Relaxed surfaces of Cu2SiS3 (Cc)

Miller indices refer to the conventional cell with roughly a = 6.3 Å, b = 11.2 Å, c = 6.3 Å, beta = 108.4°. A slab's termination, or an adsorbate's site, needn't be the most stable one. Unless it was free, the lattice is the bulk crystal's, which may come from another functional.

A (110) slab (16 Cu, 24 S and 8 Si atoms), relaxed in r2SCAN+rVV10 with the first 18 atoms held:
48
Lattice="8.207 0 0 0.1477 9.5959 0 0 0 24.641" pbc="T T F"
Cu 6.825 0.147 10.517
Cu 2.795 4.945 10.517
S 1.889 2.876 10.748
S 6.066 7.674 10.748
Cu 3.57 1.485 11.402
Cu 7.748 6.283 11.402
S 6.825 4.22 11.633
S 2.795 9.018 11.633
Cu 0.252 2.789 12.32
Cu 4.429 7.586 12.32
S 7.533 0.742 12.607
S 3.503 5.54 12.607
Cu 5.181 4.147 13.197
Cu 1.152 8.945 13.197
S 4.413 2.006 13.49
S 0.383 6.804 13.49
Si 6.116 0.711 14.152
Si 2.086 5.509 14.152
S 6.477 6.969 7.146
S 2.478 2.337 7.213
Cu 7.596 8.596 7.917
S 7.649 3.537 8.219
S 3.62 8.3 8.231
Cu 3.819 0.957 8.327
Cu 8.008 5.809 8.308
Si 1.23 2.349 8.809
Si 5.28 6.972 8.905
S 4.514 4.922 9.021
S 0.433 0.232 9.157
Si 6.096 3.583 9.759
Si 2.104 8.347 9.776
S 5.262 1.638 9.867
S 1.225 6.427 9.869
S 1.358 3.431 14.18
S 5.544 8.237 14.239
Si 2.843 2.048 15.089
S 2.01 0.112 15.161
Cu 7.633 3.345 15.166
S 6.145 4.937 15.167
Si 7.085 6.855 15.154
Cu 3.588 8.032 15.17
S 6.947 1.399 16
S 2.667 6.204 16.026
Cu 4.221 4.581 16.161
Cu 0.303 9.243 16.218
Cu 5.073 1.986 16.79
S 3.151 2.801 17.041
S 7.654 7.409 17.018

A (041) slab (20 Cu, 30 S and 10 Si atoms), relaxed in r2SCAN+rVV10 with the first 23 atoms held:
60
Lattice="6.2834 0 0 0.7969 13.1194 0 0 0 27.4081" pbc="T T F"
S 3.162 7.837 11.37
Si 2.076 11.881 11.636
S 4.091 11.361 11.886
Si 2.264 2.251 12.086
S 4.279 1.724 12.322
Cu 3.155 5.816 12.378
S 5.319 5.242 12.841
Cu 4.139 9.281 12.814
S 6.281 8.556 13.293
Cu 5.124 12.794 13.315
S 0.982 11.96 13.56
Cu 5.312 3.168 13.737
S 1.192 2.444 13.878
Si 6.39 6.487 14.144
S 2.121 5.968 14.394
Si 1.091 9.977 14.594
S 3.106 9.45 14.83
Cu 1.186 0.422 14.886
Cu 2.17 3.887 15.322
S 4.146 12.968 15.349
S 4.312 3.163 15.801
Cu 3.155 7.4 15.823
S 5.296 6.567 16.068
S 1.966 12.332 7.228
Si 5.929 0.61 7.584
S 2.45 3.024 7.604
Cu 0.301 2.722 8.008
Cu 2.314 0.874 8.275
S 3.104 6.229 8.315
S 4.181 9.485 8.35
Cu 2.361 10.683 8.692
S 5.137 13.085 8.874
Si 3.297 4.262 9.077
S 5.305 3.708 9.514
Si 4.204 7.686 9.501
S 6.244 7.16 9.648
Cu 5.015 11.027 9.789
Cu 5.267 1.533 10.24
S 0.941 10.617 10.374
S 1.193 0.811 10.802
Cu 6.345 5.256 10.82
S 2.179 4.214 11.036
Cu 0.992 8.471 11.13
S 6.223 10.191 16.338
Cu 3.957 10.895 16.447
Si 4.282 1.117 16.799
S 0.067 0.593 16.888
Si 5.397 4.553 17.108
Cu 1.306 11.602 17.341
S 1.159 4.107 17.372
Cu 6.176 8.195 17.447
Cu 1.523 1.974 17.784
S 2.116 7.719 17.9
Cu 2.633 5.613 18.154
Si 3.518 9.217 18.416
S 3.097 11.228 18.535
S 3.407 1.274 18.641
S 4.434 4.585 18.974
Cu 4.962 6.629 19.225
S 5.226 8.718 19.51

A (112) slab (20 Cu, 30 S and 10 Si atoms), relaxed in r2SCAN+rVV10 with the first 22 atoms held:
60
Lattice="6.3616 0 0 0.8171 13.9695 0 0 0 25.4736" pbc="T T F"
Cu 0.611 6.548 10.641
S 3.925 0.657 10.897
Cu 5.883 12.668 11.048
S 2.773 6.808 11.288
Cu 3.908 4.847 11.424
S 1.672 12.878 11.723
Si 2.627 11.026 11.953
S 6.027 5.171 12.239
Si 0.672 3.201 12.348
Cu 5.845 9.411 12.563
S 4.714 11.406 12.591
S 2.685 3.528 12.836
Cu 3.87 1.604 12.968
S 1.639 9.682 13.223
Cu 2.78 7.724 13.375
S 6.032 1.865 13.615
Cu 1.622 13.872 13.751
S 4.931 7.934 14.049
Si 5.885 6.082 14.28
S 2.924 0.227 14.565
Si 4.748 12.227 14.675
Cu 2.742 4.467 14.89
S 0.735 8.825 6.704
S 5.279 1.02 7.703
S 2.812 13.4 7.803
Si 1.561 7.46 7.939
S 3.745 7.493 7.988
S 0.711 5.57 8.308
Si 0.858 13.365 8.527
Cu 4.901 5.685 8.577
Cu 0.758 9.527 8.86
S 6.101 11.614 8.888
Cu 3.897 11.789 8.851
S 3.966 3.823 9.294
Cu 1.774 3.965 9.352
Si 4.937 1.964 9.586
S 2.813 10.125 9.918
Cu 1.812 0.114 10.004
Si 3.835 8.155 10.062
S 0.645 2.316 10.307
S 5.852 8.502 10.524
S 1.594 6.455 14.915
S 6.786 12.498 15.142
Cu 1.606 10.539 15.373
S 4.889 4.718 15.514
Cu 5.905 2.662 15.789
S 3.833 10.738 15.846
S 1.778 2.894 16.21
Cu 4.894 8.715 16.233
Si 2.869 1.133 16.709
Cu 6.967 13.932 16.808
S 0.608 9.279 16.925
Si 1.58 7.431 17.066
Cu 5.04 6.123 17.245
Cu 3.167 12.197 17.222
S 4.774 1.575 17.417
Cu 1.363 4.386 17.642
S 3.558 7.672 17.716
S 1.67 0.041 18.07
S 0.568 6.18 18.453

A (011) slab (16 Cu, 24 S and 8 Si atoms), relaxed in r2SCAN+rVV10 with the first 19 atoms held:
48
Lattice="6.2834 0 0 1.9693 12.5611 0 0 0 24.4307" pbc="T T F"
S 5.451 1.136 10.385
S 6.469 7.257 10.484
Cu 7.469 9.318 10.599
Cu 6.484 3.139 10.653
S 2.365 2.644 11.2
S 3.349 9.135 11.313
Cu 3.342 4.665 11.491
Si 4.421 10.913 11.61
S 6.436 10.647 12.122
S 5.484 4.371 12.309
Cu 5.499 0.088 12.408
Si 6.578 6.288 12.5
S 2.309 6.008 13.004
S 3.327 12.13 13.104
Cu 2.358 1.629 13.218
Cu 3.343 8.011 13.273
S 5.506 7.516 13.819
S 4.522 1.446 13.933
Cu 6.484 9.537 14.111
S 1.15 7.238 7.198
S 4.323 8.772 7.351
S 3.475 2.024 7.758
Si 2.374 8.754 8.037
Cu 1.658 3.072 8.086
S 7.509 10.461 8.408
Cu 4.05 4.064 8.495
S 6.308 4.317 8.606
Cu 5.307 10.311 8.555
Si 1.189 6.044 8.968
Cu 2.214 12.123 9.378
S 3.223 5.823 9.526
Cu 4.136 7.943 9.541
S 4.387 12.004 9.696
Si 3.445 1.453 9.813
Si 5.511 3.318 14.329
S 1.323 3.133 14.682
S 2.358 9.188 14.878
Cu 2.486 5.23 15.23
Si 3.535 11.054 15.19
Cu 6.899 12.479 15.449
S 5.501 10.758 15.734
Cu 1.005 1.372 15.818
S 4.521 4.39 15.806
Cu 5.215 6.594 15.93
Si 2.829 7.557 16.367
S 1.202 6.352 16.706
S 2.451 12.07 16.678
S 4.392 7.921 17.566

A (11-2) slab (16 Cu, 24 S and 8 Si atoms), relaxed in r2SCAN+rVV10 with the first 18 atoms held:
48
Lattice="6.3616 0 0 1.128 10.968 0 0 0 25.9122" pbc="T T F"
Si 5.194 1.646 11
S 5.291 6.11 11.032
Cu 4.068 8.005 11.404
S 3.107 1.306 11.66
Cu 1.937 3.283 11.914
S 1.949 7.486 12.11
S 6.148 2.822 12.45
Cu 1.003 9.57 12.432
Cu 5.234 4.864 12.916
S 5.203 9.159 12.996
S 3.079 4.448 13.495
Si 4.201 10.941 13.459
Si 2.091 6.236 13.963
S 2.188 10.701 13.995
Cu 6.199 1.628 14.367
S 6.365 5.896 14.624
Cu 5.196 7.874 14.877
S 4.08 1.109 15.073
S 5.132 0.048 6.763
S 4.128 6.458 7.251
S 1.988 1.473 7.744
Si 4.031 1.222 7.973
Si 3.212 7.677 8.568
S 1.058 7.744 8.757
Cu 6.176 10.004 8.784
Cu 0.922 2.964 8.992
S 5.003 2.835 9.15
Cu 3.966 5.463 9.277
S 4.099 9.297 9.515
Cu 1.979 0.449 9.783
S 1.98 4.627 10.021
Si 0.922 6.41 10.475
S 7.354 10.839 10.532
S 3.033 7.488 15.359
Cu 3.166 3.204 15.47
S 0.973 2.811 15.983
Cu 2.108 9.549 15.953
S 6.273 9.128 16.397
Si 6.397 4.642 16.52
S 4.316 4.493 16.977
Cu 2.686 6.05 16.985
Si 5.136 10.824 17.049
Cu 0.628 1.161 17.419
Cu 6.687 7.452 17.628
S 3.201 10.428 17.699
Cu 4.605 2.63 17.923
S 0.959 5.504 18.233
S 5.131 0.714 18.622

A (021) slab (12 Cu, 18 S and 6 Si atoms), relaxed in r2SCAN+rVV10 with the first 12 atoms held:
36
Lattice="6.2834 0 0 -1.1724 8.1228 0 0 0 25.6369" pbc="T T F"
Cu 1.186 5.03 11.121
S 4.312 7.919 11.144
S 3.349 4.627 11.738
Si 0.294 1.549 11.943
S 2.309 1.121 12.331
Si 4.421 6.214 12.592
S 0.152 5.797 12.991
Cu 3.343 2.931 13.231
S 5.506 2.286 13.588
Cu 1.185 7.601 13.908
S 3.327 6.884 14.399
Cu 0.201 4.105 14.516
S 1.107 4.157 7.241
S 0.438 0.78 7.379
Cu 4.733 1.282 7.925
S 4.216 5.638 7.974
Si 1.181 2.413 8.462
Si 2.254 5.376 8.554
S 3.181 2.09 9.102
Cu 5.136 7.388 9.073
S 1.072 6.729 9.579
Cu 4.07 4.11 9.66
S 0.11 3.07 10.302
Cu 3.369 0.304 10.504
S 2.363 3.582 15.136
Cu 5.423 0.68 15.248
S 1.341 0.346 15.742
Si 3.429 5.281 16.028
S 5.48 4.965 16.374
Si 2.288 1.972 16.776
Cu 0.676 6.62 16.787
S 4.375 1.592 17.043
Cu -0.401 3.133 17.49
Cu 2.976 7.696 17.575
S 2.424 5.684 17.826
S 1.407 2.501 18.529

A (133) slab (28 Cu, 42 S and 14 Si atoms), relaxed in r2SCAN+rVV10 with the first 37 atoms held:
84
Lattice="10.9286 0 0 -3.9016 12.1011 0 0 0 25.4672" pbc="T T F"
S 0.265 5.793 10.314
Cu 7.556 3.642 10.542
Cu 1.956 9.693 10.523
Cu 3.965 3.556 10.572
Cu -1.634 9.624 10.581
Si 0.222 3.612 10.696
Si 5.539 9.689 10.681
S 9.409 3.013 11.697
S 2.01 3.088 11.658
S 3.805 9.078 11.688
S 0.18 8.958 11.76
S 7.382 9.198 11.807
S 5.774 3.024 11.877
Cu 9.475 0.786 12.135
Cu 2.137 0.872 12.105
Cu 3.875 6.854 12.144
Cu 7.466 6.924 12.086
Si 0.12 6.919 12.244
Si 5.731 0.842 12.26
S 7.519 0.318 13.222
S 3.99 0.243 13.26
S 5.69 6.188 13.323
S -1.614 6.309 13.252
S 0.355 0.254 13.441
S 1.963 6.429 13.371
Cu 2.047 4.154 13.65
Cu 9.385 4.084 13.707
Cu 0.154 10.118 13.699
Cu 3.745 10.203 13.669
Si 5.629 4.149 13.808
Si 7.339 10.173 13.823
S 3.896 3.539 14.815
S -1.802 9.649 14.785
S 5.598 9.574 14.823
S 0.271 3.419 14.887
S 7.473 3.659 14.934
S 1.963 9.585 15.004
S -1.336 5.226 6.718
S 5.604 5.687 7.131
S 0.268 11.272 7.381
Cu 5.668 3.661 7.982
Si 9.283 3.781 8.076
S 7.582 2.564 8.334
S 2.135 8.619 8.424
Si 0.226 9.374 8.359
S 3.869 2.453 8.54
S -1.597 8.454 8.521
S 0.236 2.807 8.688
Cu -1.632 6.113 8.778
S 5.752 8.644 8.836
Si 5.687 6.469 9.026
Si 3.943 0.454 9.075
Cu 0.378 0.741 9.519
Cu 2.136 6.708 9.496
Cu 7.684 0.761 9.567
S 7.457 5.874 10.129
S 5.591 11.744 10.134
S -1.66 11.853 10.145
S 3.994 5.775 10.179
S 1.855 11.995 10.282
Cu 3.849 1.294 15.286
Cu 7.637 1.413 15.287
Cu 5.536 7.299 15.305
Cu -1.674 7.399 15.279
Si 0.366 1.324 15.421
Si 1.966 7.438 15.382
S 5.762 0.636 16.294
S 9.514 0.662 16.431
S 0.213 6.713 16.365
Cu 4.264 4.975 16.463
S 7.415 6.955 16.521
Cu 4.575 10.756 16.489
Cu -1.069 10.886 16.528
S 2.05 0.91 16.595
Cu -0.438 4.546 16.607
S 3.63 7.068 16.559
Si 7.357 4.924 16.985
Si 2.342 10.732 16.993
Cu -0.071 8.583 17.338
Cu 8.993 2.464 17.425
Cu 6.189 2.312 17.523
S 5.661 4.329 18.085
S 0.491 10.455 18.145
S 9.018 4.43 18.232

A (023) slab (24 Cu, 36 S and 12 Si atoms), relaxed in r2SCAN+rVV10 with the first 27 atoms held:
72
Lattice="6.2834 0 0 -1.1724 17.629 0 0 0 25.0676" pbc="T T F"
S 3.327 3.699 10.532
Si -0.878 15.461 10.803
S 4.312 13.537 10.899
S 0.208 5.679 11.072
Si 1.279 7.481 11.102
S 1.137 15.259 11.343
Cu 2.17 17.28 11.311
S 3.294 7.294 11.648
Cu 4.327 9.317 11.633
Cu 0.201 1.284 11.913
S 4.334 16.871 11.925
Cu 1.186 10.96 12.205
S 0.185 8.906 12.398
Si 3.436 3.039 12.669
S 2.342 1.115 12.765
S 3.349 10.886 12.939
Si 4.421 12.688 12.968
S 5.451 2.837 13.21
Cu 0.201 4.858 13.177
S 0.152 12.501 13.514
Cu 1.185 14.524 13.499
S 2.365 4.45 13.791
Cu 3.342 6.492 13.78
Cu 4.327 16.168 14.072
S 3.327 14.113 14.265
Si 0.294 8.247 14.536
S 5.484 6.323 14.632
S 5.152 12.905 7.041
S 1.135 4.827 7.247
S 4.274 3.274 7.328
S 2.147 14.393 7.514
Si 5.461 4.944 7.915
S 4.338 6.726 7.958
Si 0.139 14.153 7.978
Cu 2.129 6.535 8.188
Cu 3.108 16.108 8.471
Si 2.284 10.476 8.572
S -0.935 16.021 8.686
Cu 5.329 8.494 8.835
Cu 1.206 0.365 9.112
S 3.405 0.419 9.097
S 1.251 8.363 9.119
Si 4.399 2.28 9.216
Cu -0.787 12.22 9.171
Cu 1.016 4.261 9.491
S 4.268 10.26 9.526
S 0.144 2.156 9.798
Cu 1.908 13.8 9.752
Cu 4.371 5.839 10.112
S 1.225 11.661 10.096
S 0.198 16.13 14.787
Si 2.37 0.387 14.907
S 2.321 8.045 15.059
Cu 3.442 10.038 15.063
S 4.463 0.199 15.298
Cu 5.618 2.178 15.454
S -0.621 9.807 15.598
Cu 0.405 11.936 15.726
Cu 2.352 3.752 16.026
S 1.399 1.698 16.2
S 2.451 11.456 16.484
Si 3.463 13.299 16.453
Cu 0.602 14.838 16.526
S 4.514 3.633 16.74
Cu 2.937 16.297 16.712
Si 5.514 5.462 16.79
Cu 2.603 6.857 16.904
Cu 4.655 8.501 16.962
S -0.826 13.201 17.086
S 1.224 5.19 17.389
S 2.433 14.567 17.808
S 4.458 6.739 18.144

A (023) slab (24 Cu, 36 S and 12 Si atoms), relaxed in r2SCAN+rVV10 with the first 27 atoms held:
72
Lattice="6.2834 0 0 -1.1724 17.629 0 0 0 25.0676" pbc="T T F"
S 3.327 3.699 10.532
Si -0.878 15.461 10.803
S 4.312 13.537 10.899
S 0.208 5.679 11.072
Si 1.279 7.481 11.102
S 1.137 15.259 11.343
Cu 2.17 17.28 11.311
S 3.294 7.294 11.648
Cu 4.327 9.317 11.633
Cu 0.201 1.284 11.913
S 4.334 16.871 11.925
Cu 1.186 10.96 12.205
S 0.185 8.906 12.398
Si 3.436 3.039 12.669
S 2.342 1.115 12.765
S 3.349 10.886 12.939
Si 4.421 12.688 12.968
S 5.451 2.837 13.21
Cu 0.201 4.858 13.177
S 0.152 12.501 13.514
Cu 1.185 14.524 13.499
S 2.365 4.45 13.791
Cu 3.342 6.492 13.78
Cu 4.327 16.168 14.072
S 3.327 14.113 14.265
Si 0.294 8.247 14.536
S 5.484 6.323 14.632
S 5.152 12.905 7.038
S 1.132 4.827 7.247
S 4.273 3.273 7.328
S 2.148 14.391 7.517
Si 5.459 4.945 7.915
S 4.336 6.727 7.955
Si 0.14 14.15 7.978
Cu 2.127 6.535 8.188
Cu 3.109 16.106 8.474
Si 2.282 10.477 8.567
S -0.934 16.02 8.687
Cu 5.328 8.494 8.83
Cu 1.206 0.365 9.111
S 3.404 0.418 9.096
S 1.249 8.362 9.12
Si 4.399 2.279 9.216
Cu -0.784 12.216 9.167
Cu 1.015 4.26 9.49
S 4.268 10.26 9.522
S 0.144 2.155 9.799
Cu 1.915 13.799 9.756
Cu 4.373 5.844 10.11
S 1.225 11.662 10.095
S 0.198 16.129 14.785
Si 2.37 0.386 14.906
S 2.32 8.051 15.062
Cu 3.436 10.047 15.066
S 4.46 0.194 15.296
Cu 5.621 2.173 15.441
S -0.632 9.811 15.59
Cu 0.394 11.928 15.728
Cu 2.353 3.758 16.021
S 1.402 1.695 16.197
S 2.446 11.456 16.494
Si 3.46 13.296 16.452
Cu 0.606 14.848 16.536
S 4.518 3.627 16.734
Cu 2.934 16.298 16.718
Si 5.523 5.452 16.795
Cu 2.62 6.854 16.897
Cu 4.745 8.479 16.989
S -0.828 13.208 17.088
S 1.233 5.191 17.39
S 2.433 14.568 17.812
S 4.465 6.724 18.154

A (11-1) slab (12 Cu, 18 S and 6 Si atoms), relaxed in r2SCAN+rVV10 with the first 12 atoms held:
36
Lattice="6.3616 0 0 -2.1305 7.0322 0 0 0 26.8689" pbc="T T F"
Cu 3.096 0.97 11.691
Cu 2.131 4.517 11.74
S 0.977 0.202 12.113
S -0.024 3.895 12.09
Cu 0.03 1.956 13.284
Si -1.013 5.32 13.267
S 4.23 1.345 13.622
S 3.262 4.733 13.723
Si 3.228 2.766 14.793
Cu 2.093 6.419 14.786
S -0.058 5.776 15.077
S 1.216 2.323 15.177
S 2.839 1.012 7.174
S 1.659 4.218 7.279
Cu 4.801 1.293 7.936
Cu 3.503 5.082 7.939
Si 2.101 2.523 8.477
Cu 1.18 6.18 8.488
S -1.053 5.551 9.006
S 0.05 1.856 9.218
Cu 5.127 3.578 10.155
Si 4.206 6.905 10.19
S 3.004 2.829 10.395
S 2.183 6.437 10.544
Cu 1.116 0.405 16.347
Cu 0.115 3.96 16.506
S 4.277 3.038 16.717
S 3.226 6.732 16.695
Si 4.434 1.124 17.951
Cu 3.743 4.936 18.027
S 2.297 0.559 18.293
S 1.409 4.213 18.382
Cu 0.761 2.13 18.813
Si -0.221 5.48 18.763
S 5.204 1.575 19.756
S 4.651 5.182 20.068

A (13-2) slab (20 Cu, 30 S and 10 Si atoms), relaxed in r2SCAN+rVV10 with the first 24 atoms held:
60
Lattice="8.207 0 0 -2.3821 10.6658 0 0 0 25.2234" pbc="T T F"
S 1.741 2.909 10.702
S 1.119 6.494 10.752
S 0.076 10.119 10.766
Cu -0.632 7.956 10.987
Si 1.041 0.968 11.068
Cu 0.104 4.441 11.063
S 5.083 1.821 11.794
S 3.397 8.928 11.895
S 4.265 5.456 12.039
Cu 3.423 3.309 12.186
Cu 1.754 10.455 12.241
Si 2.686 6.993 12.272
S 0.221 0.741 13.113
S -0.822 4.366 13.128
S -1.539 7.822 13.064
Cu 6.677 2.203 13.348
Si 5.968 5.881 13.43
Cu 5.031 9.354 13.425
S 1.804 6.734 14.156
S 2.5 3.175 14.257
S 0.985 10.369 14.401
Cu 0.143 8.222 14.548
Si 1.788 1.24 14.633
Cu 0.856 4.702 14.603
S 1.254 2.782 6.65
S -0.83 9.895 7.032
S 0.217 6.38 7.482
Cu 0.544 1.151 7.878
Cu -0.146 3.79 7.898
Si -0.771 8.176 8.195
S 4.407 1.5 8.312
S 3.374 5.173 8.29
S 2.659 8.646 8.274
Cu 2.554 3.014 8.45
Cu 0.892 10.03 8.575
Si 2.006 6.696 8.671
S 6.621 3.963 9.541
S 5.895 7.6 9.483
S 7.532 0.558 9.695
Si 5.771 2.005 9.801
Cu 4.99 5.51 9.795
Cu 4.256 9.109 9.79
S 5.689 2.087 15.45
S 5.174 5.659 15.446
S 4.003 9.206 15.462
Si 5.011 0.11 15.912
Cu 3.269 6.977 15.906
Cu 3.98 3.674 15.951
Cu -0.555 2.643 16.281
Cu 5.965 9.597 16.316
S 0.914 0.998 16.538
S -0.754 8.03 16.66
S 0.149 4.677 16.797
Si 6.526 6.178 17.327
Si 2.183 5.078 17.387
Cu 2.843 1.567 17.512
Cu 1.207 8.483 17.519
S 1.923 10.579 17.864
S 2.682 6.953 18.103
S 3.391 3.585 18.168
